LuZnAlC2 (P-4m2)

This crystal was built from ScCdInC2 (P-4m2; itself a randomly generated crystal) by replacing In by Al, then replacing Sc by Lu, then replacing Cd by Zn.

How was it computed?
We optimised the atoms and lattice with plane-wave PBE in VASP, keeping the symmetry. For comparison we relaxed it with the machine-learned potential PET-OMAD-S.

Computing times, on virtual CPUs of a shared server
Method | k-points | One run
PBE (VASP) | 10×10×7 | 66 s on 1 CPU
PET-OMAD-S | n/a | under 1 s on 1 CPU
One run is the wall time to compute the 5-atom cell from scratch, at fixed geometry with those k-points, plus any analysis of its bands, orbitals and charges, which differs between methods.

The formation energy's elemental references include diamond-cubic C. In PBE, the conduction edge lies off the points of symmetry and was only roughly located, which at times puts the electron mass 10% or more off.

Where are the atoms?
data_LuZnAlC2
_symmetry_space_group_name_H-M 'P-4m2'
_symmetry_Int_Tables_number 115
_cell_length_a 3.59
_cell_length_b 3.59
_cell_length_c 5.521
_cell_angle_alpha 90
_cell_angle_beta 90
_cell_angle_gamma 90
loop_
_atom_site_label
_atom_site_fract_x
_atom_site_fract_y
_atom_site_fract_z
C1 0 0.5 0.2854
Lu1 0 0 0
Zn1 0 0 0.5
Al1 0.5 0.5 0.5

What is known of its stability?
At 0 K, PET-OMAD-S finds no imaginary vibration in a supercell of 40 atoms. In PBE it is unstable against its elements.

What does the calculation predict?
Property | Method and value
Band gap (eV) | PBE gives 0.62
Formation energy (eV/atom) | PBE gives 0.024, PET-OMAD-S gives 0.108
Volume per atom (Å³) | PBE gives 14.23, PET-OMAD-S gives 13.83
Bulk modulus (GPa) | PET-OMAD-S gives 134
Harmonic-mean electron mass (m_e) | PBE gives 0.418
Harmonic-mean hole mass (m_e) | PBE gives 0.57

In PBE the gap is indirect; the valence edge is mainly C p.